Relaxed structures from a DFT study of the 180° domain wall on (010) in polar orthorhombic (Pca21) Hf0.625Zr0.375O2

They can include metastable forms and reference structures, such as a clean host or a free molecule. Learned potentials proposed many of the starting structures, and made any amorphous part.

The alloy with the wall at one place (45 Hf, 144 O and 27 Zr atoms), relaxed in r2SCAN+rVV10:
216
Lattice="5.058 5.2459 -0.0006 -5.058 5.2459 0.0027 -0.0151 0.0092 45.4922" pbc="T T T"
O -1.326 1.555 0.002
O 1.212 3.783 0.011
O -1.334 4.098 0.013
O 3.748 4.108 0.024
O -3.856 6.307 0.005
O 1.204 6.325 0.003
O -1.331 6.805 0.004
O 1.206 9.01 -0.003
Zr 0.012 2.545 1.229
Hf -2.521 5.338 1.221
Hf 2.547 5.346 1.221
Hf 0.013 7.782 1.216
O 1.743 1.88 2.249
O -0.801 5.977 2.243
O 4.252 5.973 2.262
O 1.724 7.132 2.259
O -0.876 3.382 2.841
O -3.387 4.482 2.834
O 1.662 4.471 2.814
O -0.842 8.631 2.841
Hf -2.592 2.769 3.897
Zr 2.47 2.769 3.896
Zr -0.059 5.109 3.893
Hf -0.059 10.337 3.898
O -1.309 1.424 4.892
O -3.846 6.442 4.894
O 1.231 6.45 4.904
O -1.3 6.677 4.904
O 1.219 9.068 5.249
O 1.227 3.837 5.271
O -1.305 4.029 5.257
O 3.76 4.047 5.266
Hf -0.045 2.461 6.247
Zr -2.576 5.401 6.258
Hf 2.495 5.414 6.254
Hf -0.036 7.71 6.256
O 1.768 1.936 7.241
O 4.312 5.949 7.246
O -0.745 5.957 7.247
O 1.781 7.176 7.25
O -0.761 3.323 7.939
O 1.788 4.556 7.949
O -3.281 4.554 7.962
O -0.736 8.575 7.953
Hf -2.571 2.787 8.943
Zr 2.479 2.791 8.941
Zr -0.044 5.087 8.942
Hf -0.05 10.328 8.946
O -1.305 1.406 9.919
O -3.847 6.468 9.925
O 1.237 6.47 9.926
O -1.305 6.65 9.929
O 1.225 3.849 10.332
O -1.303 4.011 10.314
O 3.754 4.043 10.315
O 1.225 9.09 10.299
Hf -0.049 2.457 11.288
Zr -2.578 5.406 11.293
Hf 2.49 5.421 11.292
Zr -0.041 7.71 11.296
O 1.776 1.939 12.274
O -0.74 5.945 12.294
O 4.323 5.942 12.279
O 1.811 7.183 12.28
O -0.744 3.324 12.992
O -3.281 4.555 13.005
O 1.786 4.569 12.998
O -0.736 8.571 13.006
Hf -2.571 2.796 13.985
Zr 2.476 2.787 13.978
Hf -0.043 5.077 13.985
Hf -0.049 10.326 13.987
O -1.305 1.408 14.95
O 1.217 6.482 14.949
O -3.844 6.459 14.965
O -1.307 6.64 14.963
O 1.21 3.846 15.352
O -1.311 4.026 15.352
O 3.759 4.024 15.355
O 1.223 9.093 15.356
Hf -0.049 2.453 16.323
Hf -2.579 5.411 16.322
Zr 2.482 5.414 16.326
Hf -0.046 7.707 16.318
O 1.776 1.932 17.305
O -0.765 5.957 17.318
O 4.319 5.954 17.322
O 1.764 7.178 17.326
O -0.748 3.319 18.014
O -3.262 4.56 18.029
O 1.789 4.556 18.027
O -0.73 8.577 18.022
Hf -2.562 2.788 19.01
Zr 2.497 2.78 19.01
Zr -0.039 5.097 19.007
Hf -0.031 10.328 19.018
O -1.302 1.412 20.001
O -3.829 6.448 20.02
O 1.236 6.461 20.018
O -1.292 6.674 20.03
O 1.241 3.826 20.381
O -1.301 4.045 20.364
O 3.77 4.058 20.383
O 1.229 9.059 20.368
Zr -0.056 2.482 21.377
Zr -2.578 5.389 21.381
Hf 2.475 5.396 21.365
Hf -0.044 7.724 21.378
O -0.84 6.014 22.441
O 4.181 6.009 22.437
O 1.678 7.103 22.439
O 1.655 1.835 22.478
O -0.796 3.355 23.025
O -3.311 4.496 23.024
O 1.736 4.505 23.007
O -0.791 8.597 23.018
Hf 2.559 2.727 24.049
Hf 0.033 5.158 24.044
Zr 0.034 10.43 24.046
Hf -2.514 2.713 24.054
O 1.214 6.403 25.249
O -1.325 1.496 25.287
O 1.219 3.706 25.267
O -1.313 4.191 25.262
O 3.744 4.194 25.262
O -3.843 6.413 25.291
O -1.316 6.736 25.27
O 1.223 8.943 25.277
Hf -0.129 2.737 26.484
Hf -2.648 5.168 26.481
Hf 2.407 5.181 26.475
Hf -0.131 7.977 26.481
O -1.835 3.388 27.527
O 3.226 3.393 27.517
O -4.37 4.537 27.507
O 0.694 4.537 27.507
O 0.732 1.886 28.092
O -1.787 6.042 28.081
O 3.252 6.038 28.092
O 0.75 7.133 28.081
Zr -0.066 0.159 29.149
Zr -0.063 5.407 29.152
Hf 2.463 7.743 29.158
Zr -2.591 7.75 29.158
O 1.178 3.841 30.169
O -1.358 4.066 30.161
O 3.712 4.068 30.179
O 1.178 9.07 30.163
O -1.357 1.444 30.514
O -3.88 6.465 30.519
O 1.177 6.479 30.518
O -1.346 6.688 30.527
Zr -0.081 2.792 31.53
Zr -2.61 5.107 31.53
Zr 2.448 5.114 31.533
Hf -0.081 8.049 31.525
O -1.91 3.333 32.526
O 3.159 3.328 32.525
O 0.619 4.567 32.526
O 0.609 9.808 32.518
O 0.656 1.933 33.228
O -1.883 5.96 33.236
O 3.184 5.966 33.23
O 0.65 7.181 33.216
Hf -0.06 0.184 34.22
Hf -0.063 5.435 34.216
Hf -2.589 7.718 34.221
Hf 2.464 7.717 34.218
O 1.203 3.864 35.185
O -1.326 4.04 35.183
O 3.731 4.042 35.186
O 1.202 9.11 35.182
O -1.328 1.417 35.586
O -3.856 6.485 35.591
O 1.2 6.487 35.583
O -1.327 6.665 35.587
Hf -0.061 2.81 36.547
Hf -2.588 5.096 36.547
Hf 2.462 5.094 36.549
Hf -0.062 8.054 36.547
O -1.881 3.337 37.534
O 3.179 3.341 37.539
O 0.645 4.56 37.548
O 0.658 9.8 37.544
O 0.618 1.943 38.244
O 3.144 5.952 38.247
O 0.605 7.185 38.246
O -1.906 5.946 38.25
Zr -0.078 0.175 39.235
Hf -0.087 5.424 39.239
Zr -2.608 7.732 39.241
Zr 2.445 7.731 39.23
O 1.168 3.848 40.239
O 3.711 4.055 40.248
O -1.347 4.067 40.25
O 1.182 9.09 40.257
O -1.352 1.455 40.604
O -3.883 6.462 40.618
O 1.165 6.458 40.592
O -1.351 6.684 40.607
Hf -0.073 2.792 41.598
Hf -2.605 5.111 41.602
Zr 2.46 5.128 41.605
Hf -0.069 8.032 41.6
O -1.783 3.413 42.679
O -4.315 4.485 42.679
O 0.752 4.464 42.681
O -1.768 8.651 42.675
O 0.64 1.889 43.241
O -1.871 6 43.233
O 0.683 7.137 43.222
O 3.189 5.991 43.257
Zr 2.361 2.564 44.264
Zr -0.163 5.339 44.272
Hf 4.905 5.345 44.278
Hf 2.368 7.798 44.272

The alloy with the wall at one place (45 Hf, 144 O and 27 Zr atoms), relaxed in r2SCAN+rVV10:
216
Lattice="5.058 5.2459 0.0007 -5.058 5.2459 -0.0024 0.0135 -0.0069 45.4918" pbc="T T T"
O -1.29 1.557 -0.002
O 1.251 3.765 -0.004
O 3.774 4.088 0.004
O -1.281 6.798 0
O 1.26 9.007 0.016
Hf 0.062 2.526 1.204
Hf -2.474 5.323 1.2
Hf 2.588 5.333 1.21
Hf 0.07 7.764 1.215
O 1.767 1.867 2.241
O -0.762 5.969 2.239
O 4.31 5.962 2.229
O 1.772 7.112 2.257
O -0.811 3.367 2.811
O -3.317 4.463 2.821
O 1.726 4.463 2.807
O -0.797 8.619 2.814
Zr 2.53 2.748 3.88
Hf -2.529 2.764 3.887
Zr 0.002 5.099 3.875
Zr 0.001 10.341 3.877
O -1.247 1.424 4.883
O -3.769 6.428 4.897
O 1.288 6.444 4.895
O -1.236 6.67 4.903
O 1.289 3.82 5.244
O -1.246 4.032 5.234
O 3.824 4.029 5.255
O 1.288 9.053 5.252
Zr 0.014 2.462 6.255
Zr -2.51 5.392 6.261
Zr 2.545 5.393 6.256
Hf 0.021 7.703 6.253
O -0.671 5.94 7.248
O 1.847 1.924 7.254
O 4.374 5.938 7.252
O 1.836 7.175 7.252
O -0.709 8.566 7.944
O -0.722 3.326 7.951
O -3.241 4.543 7.964
O 1.813 4.537 7.957
Hf -2.534 2.785 8.946
Hf 2.532 2.786 8.944
Hf -0.001 5.071 8.944
Hf -0.002 10.316 8.943
O -1.267 1.395 9.909
O -3.795 6.463 9.91
O 1.262 6.461 9.911
O -1.265 6.638 9.913
O 1.265 3.839 10.312
O -1.264 4.017 10.314
O 3.794 4.017 10.311
O 1.264 9.086 10.316
Hf -0.003 2.45 11.272
Hf -2.527 5.409 11.274
Hf 2.526 5.407 11.274
Hf 0 7.691 11.275
O 1.814 1.916 12.264
O -0.711 5.944 12.279
O 4.34 5.947 12.268
O 1.82 7.166 12.262
O -0.669 3.318 12.976
O -3.207 4.551 12.975
O 1.843 4.557 12.977
O -0.68 8.559 12.966
Zr -2.51 2.775 13.962
Zr 2.546 2.768 13.96
Hf 0.021 5.076 13.967
Zr 0.016 10.33 13.959
O -1.239 1.418 14.976
O -3.769 6.441 14.973
O 1.279 6.444 14.975
O -1.236 6.649 14.973
O 1.281 3.81 15.323
O 3.825 4.032 15.33
O -1.235 4.053 15.332
O 1.294 9.057 15.343
Hf 0.007 2.469 16.326
Hf -2.523 5.388 16.324
Zr 2.54 5.38 16.336
Hf 0.008 7.712 16.325
O 1.724 1.855 17.382
O -0.829 6.033 17.413
O 4.269 6.021 17.399
O 1.702 7.087 17.422
O -0.732 3.361 17.955
O -3.248 4.511 17.969
O 1.806 4.503 17.975
O -0.715 8.615 17.96
Hf -2.428 2.718 18.989
Zr 0.097 5.173 19.006
Zr -2.428 7.928 18.997
Hf 0.093 10.393 18.995
O -1.247 1.462 20.191
O 1.296 3.681 20.229
O -1.245 4.17 20.217
O 3.829 4.169 20.226
O -3.771 6.372 20.215
O 1.293 8.929 20.217
O 1.287 6.392 20.256
O -1.241 6.714 20.256
Zr -0.059 2.685 21.438
Hf -2.58 5.145 21.442
Hf 2.486 5.142 21.437
Hf -0.036 7.958 21.443
O -1.778 3.361 22.475
O -4.302 4.515 22.465
O 0.785 4.506 22.48
O -1.756 8.6 22.468
O -1.71 6.002 23.049
O 3.366 6.018 23.036
O 0.821 1.85 23.058
O 0.829 7.109 23.058
Hf 0.024 0.144 24.113
Zr 0.026 5.381 24.111
Zr -2.498 7.724 24.11
Hf 2.551 7.711 24.118
O 1.274 3.813 25.134
O -1.261 4.024 25.116
O 3.807 4.056 25.117
O 1.266 9.057 25.101
O -1.261 1.406 25.473
O -3.801 6.445 25.474
O 1.278 6.452 25.484
O -1.254 6.661 25.484
Hf 0.001 2.772 26.47
Zr -2.526 5.08 26.476
Hf 2.539 5.078 26.472
Hf 0.012 8.029 26.47
O -1.806 3.305 27.475
O -4.36 4.535 27.466
O 0.726 4.531 27.466
O -1.81 8.556 27.452
O 0.706 1.909 28.163
O -1.816 5.931 28.175
O 3.241 5.932 28.173
O 0.723 7.165 28.163
Hf 0.007 0.162 29.165
Zr 0.018 5.396 29.158
Zr -2.517 7.706 29.156
Hf 2.541 7.69 29.165
O -1.258 4.001 30.143
O 3.8 4.034 30.143
O 1.271 9.085 30.125
O 1.271 3.833 30.162
O -1.26 1.393 30.537
O -3.801 6.461 30.531
O 1.282 6.458 30.533
O -1.259 6.641 30.532
Hf 0.005 2.78 31.511
Zr -2.517 5.077 31.51
Hf 2.537 5.07 31.513
Zr 0.018 8.027 31.51
O -1.821 3.297 32.502
O -4.355 4.544 32.507
O 0.703 4.543 32.505
O -1.834 8.554 32.488
O 0.701 1.912 33.21
O -1.806 5.925 33.22
O 3.232 5.925 33.221
O 0.711 7.165 33.223
Hf 0.011 0.167 34.201
Hf 0.013 5.403 34.206
Zr -2.514 7.698 34.2
Hf 2.54 7.693 34.2
O 1.266 3.84 35.178
O -1.256 4.016 35.176
O 3.816 4.016 35.174
O 1.279 9.086 35.173
O -1.251 1.403 35.562
O -3.789 6.457 35.576
O 1.272 6.466 35.567
O -1.25 6.631 35.584
Hf 0.007 2.783 36.54
Hf -2.52 5.067 36.54
Zr 2.549 5.081 36.545
Hf 0.021 8.03 36.538
O -1.814 3.311 37.537
O -4.343 4.538 37.536
O 0.72 4.524 37.542
O -1.794 8.553 37.531
O 0.686 1.915 38.24
O -1.832 5.929 38.24
O 0.721 7.162 38.231
O 3.234 5.929 38.255
Hf -0.001 0.151 39.231
Zr 0.001 5.398 39.23
Zr -2.532 7.704 39.22
Hf 2.527 7.702 39.236
O 1.267 3.828 40.249
O -1.275 4.024 40.228
O 3.797 4.041 40.246
O 1.255 9.06 40.221
O -1.276 1.413 40.59
O -3.804 6.425 40.577
O 1.263 6.446 40.606
O -1.265 6.677 40.599
Zr 0.013 2.753 41.602
Zr -2.509 5.1 41.594
Hf 2.541 5.09 41.591
Hf 0.016 8.015 41.591
O -4.239 4.468 42.649
O -1.706 3.392 42.678
O 0.83 4.483 42.668
O -1.695 8.647 42.676
O 0.776 1.883 43.232
O -1.772 5.981 43.242
O 3.275 5.994 43.227
O 0.741 7.139 43.245
Hf -0.063 5.325 44.265
Zr 4.983 5.307 44.26
Hf -2.581 7.771 44.271
Hf 2.464 7.766 44.267
O -1.262 4.093 45.479
O -3.796 6.303 45.476
O 1.262 6.302 45.484

The alloy with the wall at one place (45 Hf, 144 O and 27 Zr atoms), relaxed in r2SCAN+rVV10:
216
Lattice="5.058 5.2459 0 -5.058 5.2459 0 0.0276 -0.0141 45.4918" pbc="T T T"
O -1.294 1.559 -0.003
O 3.769 4.09 0.003
O -1.285 6.8 0
O 1.255 9.008 0.013
Hf 0.057 2.529 1.204
Hf -2.478 5.325 1.2
Hf 2.584 5.335 1.21
Hf 0.064 7.767 1.215
O 1.76 1.869 2.243
O -0.769 5.974 2.24
O 4.303 5.967 2.23
O 1.765 7.113 2.258
O -0.817 3.372 2.809
O -3.324 4.464 2.819
O 1.72 4.464 2.804
O -0.803 8.624 2.814
Hf -2.533 2.767 3.887
Zr 2.526 2.751 3.879
Zr -0.002 5.104 3.875
Zr -0.002 10.346 3.879
O -1.25 1.431 4.885
O -3.772 6.43 4.903
O 1.285 6.446 4.897
O -1.239 6.677 4.905
O 1.286 3.821 5.241
O -1.25 4.039 5.232
O 1.285 9.055 5.25
O 3.821 4.036 5.253
Zr 0.01 2.469 6.257
Zr -2.514 5.394 6.263
Zr 2.541 5.395 6.257
Hf 0.016 7.71 6.254
O 1.829 1.921 7.265
O -0.688 5.953 7.258
O 4.357 5.95 7.261
O 1.821 7.174 7.26
O -0.733 3.336 7.944
O 1.802 4.536 7.948
O -0.719 8.578 7.94
O -3.25 4.543 7.958
Hf -2.532 2.784 8.945
Hf 2.536 2.786 8.942
Hf 0.001 5.082 8.943
Hf 0.002 10.329 8.944
O -1.263 1.418 9.933
O 1.264 6.45 9.93
O -3.792 6.452 9.941
O -1.264 6.661 9.939
O 1.266 3.816 10.298
O -1.262 4.049 10.304
O 3.795 4.051 10.298
O 1.265 9.067 10.304
Hf -0.014 2.472 11.286
Hf -2.538 5.397 11.292
Hf 2.513 5.396 11.289
Hf -0.012 7.717 11.289
O 1.701 7.103 12.34
O 1.679 1.836 12.373
O -0.838 6.036 12.379
O 4.208 6.037 12.371
O -0.722 3.372 12.926
O -3.252 4.509 12.932
O 1.788 4.516 12.921
O -0.731 8.621 12.918
Zr -2.438 2.689 13.953
Hf 0.082 5.147 13.96
Zr -4.963 5.176 13.96
Zr -2.429 7.938 13.959
O -1.241 1.474 15.202
O 1.282 3.684 15.172
O -1.235 4.168 15.193
O 3.826 4.17 15.188
O -3.773 6.384 15.226
O 1.278 6.384 15.164
O -1.238 6.709 15.196
O 1.294 8.928 15.19
Hf -0.043 2.706 16.406
Hf -2.582 5.129 16.412
Zr 2.478 5.166 16.403
Hf -0.048 7.951 16.401
O -1.765 3.336 17.44
O -4.297 4.492 17.443
O 0.761 4.483 17.435
O -1.759 8.578 17.43
O 0.804 1.842 18.026
O -1.708 5.991 18.013
O 3.354 5.986 18.034
O 0.848 7.078 17.99
Hf 0.027 0.134 19.082
Zr 0.022 5.373 19.079
Zr -2.505 7.71 19.075
Hf 2.551 7.703 19.079
O 1.274 3.813 20.089
O -1.271 4.028 20.08
O 3.808 4.04 20.083
O 1.269 9.047 20.074
O -1.266 1.396 20.438
O -3.79 6.425 20.443
O 1.272 6.448 20.444
O -1.26 6.646 20.454
Zr 0.003 2.761 21.443
Hf -2.529 5.064 21.438
Hf 2.539 5.075 21.434
Hf 0.007 8.022 21.435
O -1.827 3.315 22.438
O -4.352 4.541 22.425
O 0.731 4.541 22.431
O -1.811 8.558 22.421
O 0.703 1.913 23.146
O -1.822 5.93 23.13
O 3.246 5.935 23.131
O 0.719 7.167 23.131
Hf 0.01 0.154 24.127
Zr 0.014 5.396 24.124
Zr -2.511 7.698 24.125
Hf 2.537 7.687 24.13
O 1.274 3.832 25.12
O -1.26 3.996 25.104
O 3.807 4.025 25.108
O 1.266 9.074 25.093
O -1.261 1.385 25.498
O -3.8 6.455 25.497
O 1.277 6.462 25.505
O -1.254 6.641 25.503
Hf 0.003 2.773 26.467
Zr -2.524 5.067 26.474
Hf 2.54 5.068 26.47
Hf 0.012 8.031 26.47
O -1.821 8.547 27.448
O -1.816 3.296 27.469
O 0.715 4.532 27.458
O 0.688 9.782 27.461
O 0.689 1.912 28.171
O -1.832 5.921 28.182
O 3.224 5.921 28.181
O 0.707 7.168 28.171
Hf 0 0.16 29.165
Zr 0.012 5.394 29.158
Zr -2.524 7.699 29.159
Hf 2.534 7.684 29.165
O -1.263 3.995 30.141
O 3.794 4.028 30.141
O 1.266 9.084 30.122
O 1.266 3.832 30.16
O -1.265 1.387 30.539
O -3.806 6.459 30.535
O 1.277 6.456 30.535
O -1.264 6.636 30.533
Hf -0.001 2.778 31.51
Zr -2.522 5.073 31.509
Hf 2.531 5.066 31.512
Zr 0.012 8.024 31.509
O -1.828 3.294 32.501
O -4.362 4.542 32.505
O 0.697 4.54 32.503
O -1.841 8.551 32.488
O 0.694 1.91 33.21
O -1.813 5.922 33.22
O 3.225 5.921 33.22
O 0.704 7.163 33.223
Hf 0.005 0.165 34.2
Hf 0.008 5.401 34.206
Zr -2.52 7.695 34.202
Hf 2.534 7.69 34.199
O 1.26 3.838 35.177
O -1.262 4.013 35.175
O 3.81 4.014 35.173
O 1.273 9.084 35.171
O -1.257 1.401 35.561
O -3.795 6.455 35.578
O 1.266 6.464 35.566
O -1.256 6.628 35.584
Hf 0.001 2.781 36.54
Hf -2.526 5.065 36.54
Zr 2.543 5.079 36.545
Hf 0.015 8.028 36.538
O -1.821 3.309 37.536
O -4.349 4.536 37.535
O 0.713 4.523 37.541
O -1.8 8.551 37.532
O 0.681 1.913 38.239
O -1.838 5.927 38.24
O 0.715 7.16 38.231
O 3.228 5.927 38.254
Hf -0.006 0.149 39.231
Zr -0.004 5.396 39.229
Zr -2.538 7.703 39.222
Hf 2.522 7.701 39.235
O 1.262 3.827 40.248
O -1.281 4.023 40.227
O 3.792 4.04 40.245
O 1.25 9.059 40.219
O -1.281 1.412 40.589
O -3.809 6.424 40.579
O 1.258 6.445 40.605
O -1.27 6.675 40.598
Zr 0.008 2.752 41.602
Zr -2.514 5.099 41.594
Hf 2.536 5.089 41.59
Hf 0.01 8.014 41.59
O -4.245 4.468 42.649
O -1.712 3.391 42.677
O 0.825 4.483 42.668
O -1.701 8.646 42.677
O 0.771 1.883 43.231
O -1.776 5.98 43.241
O 3.271 5.993 43.226
O 0.736 7.138 43.245
Hf 2.472 2.526 44.273
Hf -0.067 5.326 44.265
Zr 4.979 5.308 44.26
Hf 2.459 7.766 44.266
O 1.274 3.752 45.485
O -1.253 4.088 45.479
O -3.787 6.298 45.479
O 1.272 6.296 45.485

The alloy with the wall at one place (45 Hf, 144 O and 27 Zr atoms), relaxed in r2SCAN+rVV10:
216
Lattice="5.058 5.2459 0 -5.058 5.2459 0 0.0276 -0.0141 45.4918" pbc="T T T"
O -1.333 1.558 0.008
O 1.208 3.765 0.007
O -1.319 4.101 -0.004
O 3.731 4.089 0.012
O -3.852 6.311 -0.004
O 1.207 6.309 0.002
O -1.324 6.799 0.011
O 1.216 9.008 0.027
Hf 0.019 2.526 1.215
Hf -2.518 5.322 1.21
Hf 2.544 5.333 1.22
Hf 0.027 7.764 1.226
O -0.805 5.968 2.248
O 4.267 5.961 2.238
O 1.723 1.866 2.252
O 1.728 7.11 2.267
O -0.856 3.366 2.821
O -3.362 4.462 2.831
O 1.682 4.462 2.817
O -0.841 8.617 2.827
Zr 2.485 2.747 3.89
Hf -2.574 2.763 3.898
Zr -0.043 5.098 3.885
Zr -0.044 10.34 3.889
O -1.292 1.422 4.893
O -3.815 6.428 4.909
O 1.243 6.443 4.905
O -1.281 6.669 4.913
O -1.292 4.031 5.245
O 1.243 3.819 5.254
O 3.778 4.028 5.265
O 1.242 9.052 5.262
Zr -0.031 2.46 6.266
Zr -2.556 5.391 6.272
Zr 2.499 5.392 6.266
Hf -0.025 7.701 6.263
O 1.802 1.924 7.263
O -0.716 5.938 7.257
O 4.329 5.935 7.26
O 1.791 7.175 7.261
O -0.769 3.323 7.962
O -3.287 4.542 7.974
O 1.767 4.536 7.967
O -0.756 8.564 7.957
Hf -2.582 2.784 8.957
Hf 2.485 2.785 8.954
Hf -0.049 5.069 8.955
Hf -0.049 10.314 8.956
O -1.314 1.391 9.916
O -3.843 6.464 9.919
O 1.215 6.461 9.919
O -1.313 6.635 9.92
O 1.217 3.84 10.323
O -1.312 4.012 10.325
O 3.746 4.013 10.322
O 1.216 9.087 10.326
Hf -0.05 2.447 11.28
Hf -2.573 5.409 11.283
Hf 2.479 5.408 11.284
Hf -0.047 7.687 11.285
O 1.777 1.921 12.265
O -0.746 5.935 12.278
O 4.303 5.939 12.269
O 1.784 7.172 12.261
O -0.713 3.311 12.992
O -3.25 4.555 12.99
O 1.798 4.561 12.992
O -0.724 8.552 12.984
Zr -2.568 2.78 13.973
Zr 2.487 2.773 13.973
Hf -0.038 5.068 13.979
Zr -0.041 10.321 13.972
O -1.295 1.401 14.965
O -3.827 6.455 14.965
O 1.222 6.46 14.956
O -1.295 6.63 14.956
O 1.223 3.834 15.344
O -1.292 4.024 15.354
O 3.768 4.006 15.352
O 1.236 9.082 15.361
Hf -0.035 2.448 16.326
Hf -2.566 5.401 16.321
Zr 2.494 5.401 16.328
Hf -0.035 7.694 16.319
O 1.789 1.923 17.306
O -0.756 5.948 17.319
O 4.332 5.943 17.324
O 1.773 7.165 17.33
O -0.737 3.309 18.019
O -3.253 4.546 18.027
O 1.799 4.545 18.026
O -0.719 8.565 18.02
Hf -2.551 2.781 19.012
Zr 2.506 2.768 19.011
Zr -0.029 5.088 19.012
Hf -0.021 10.316 19.015
O -1.291 1.403 20.003
O -3.816 6.431 20.006
O 1.248 6.454 20.026
O -1.284 6.659 20.032
O 1.251 3.819 20.377
O -1.295 4.043 20.371
O 3.783 4.044 20.384
O 1.245 9.053 20.375
Zr -0.042 2.471 21.374
Hf -2.571 5.386 21.369
Hf 2.496 5.386 21.369
Hf -0.03 7.712 21.375
O 1.685 1.831 22.43
O -0.862 6.011 22.444
O 4.201 5.998 22.447
O 1.67 7.072 22.464
O -0.779 3.341 23.018
O -3.294 4.492 23.008
O 1.759 4.487 23
O -0.751 8.595 23.017
Zr 2.579 2.688 24.043
Zr 0.06 5.168 24.043
Hf 0.052 10.385 24.035
Hf -2.481 2.702 24.05
O -3.827 6.387 25.241
O -1.294 1.473 25.275
O 1.252 3.689 25.275
O -1.286 4.17 25.267
O 3.782 4.177 25.266
O 1.248 6.392 25.288
O -1.283 6.721 25.289
O 1.241 8.929 25.259
Hf -0.102 2.711 26.479
Zr -2.633 5.167 26.489
Hf 2.447 5.151 26.482
Hf -0.084 7.958 26.489
O -1.797 3.35 27.53
O 3.251 3.349 27.508
O 0.737 4.496 27.522
O 0.701 9.744 27.516
O 0.783 1.833 28.071
O -1.743 6.004 28.1
O 3.307 6.002 28.102
O 0.792 7.101 28.094
Hf -0.026 0.146 29.161
Zr -0.015 5.378 29.155
Zr -2.552 7.727 29.153
Hf 2.509 7.711 29.162
O 1.223 9.064 30.142
O 1.224 3.81 30.183
O -1.305 4.029 30.167
O 3.753 4.06 30.16
O -1.305 1.411 30.526
O -3.848 6.449 30.517
O 1.236 6.444 30.522
O -1.307 6.66 30.52
Hf -0.044 2.777 31.524
Zr -2.566 5.088 31.521
Hf 2.489 5.078 31.524
Zr -0.03 8.022 31.52
O -1.857 3.306 32.519
O 3.188 3.316 32.504
O 0.669 4.541 32.521
O 0.666 9.788 32.52
O 0.673 1.907 33.21
O -1.835 5.935 33.222
O 3.203 5.934 33.221
O 0.681 7.162 33.225
Hf -0.029 0.168 34.209
Hf -0.026 5.404 34.215
Zr -2.554 7.703 34.211
Hf 2.5 7.697 34.208
O 1.224 3.84 35.189
O -1.297 4.022 35.187
O 3.774 4.022 35.185
O 1.237 9.086 35.183
O -1.292 1.408 35.569
O -3.83 6.458 35.586
O 1.231 6.468 35.575
O -1.292 6.636 35.592
Hf -0.021 8.032 36.548
Hf -0.035 2.785 36.551
Hf -2.562 5.071 36.551
Zr 2.507 5.084 36.555
O -1.855 3.314 37.547
O 3.223 3.31 37.544
O 0.674 9.786 37.547
O 0.679 4.526 37.553
O 0.647 1.917 38.249
O -1.872 5.932 38.249
O 0.681 7.164 38.241
O 3.194 5.932 38.263
Hf -0.042 0.153 39.241
Zr -0.04 5.4 39.24
Zr -2.574 7.707 39.233
Hf 2.486 7.705 39.245
O -1.317 4.027 40.238
O 1.213 9.062 40.231
O 1.225 3.83 40.26
O 3.756 4.044 40.256
O -1.318 1.416 40.599
O -3.845 6.427 40.59
O 1.222 6.448 40.616
O -1.307 6.679 40.608
Zr -0.029 2.755 41.613
Zr -2.551 5.102 41.604
Hf 2.499 5.092 41.601
Hf -0.026 8.017 41.601
O -1.748 3.395 42.689
O 3.321 3.404 42.688
O -4.28 4.47 42.66
O 0.789 4.485 42.679
O 0.734 1.885 43.242
O 3.234 5.997 43.235
O -1.813 5.984 43.251
O 0.699 7.141 43.256
Hf 2.435 2.527 44.284
Hf -0.106 5.327 44.275
Zr 4.94 5.308 44.27
Hf 2.422 7.768 44.277
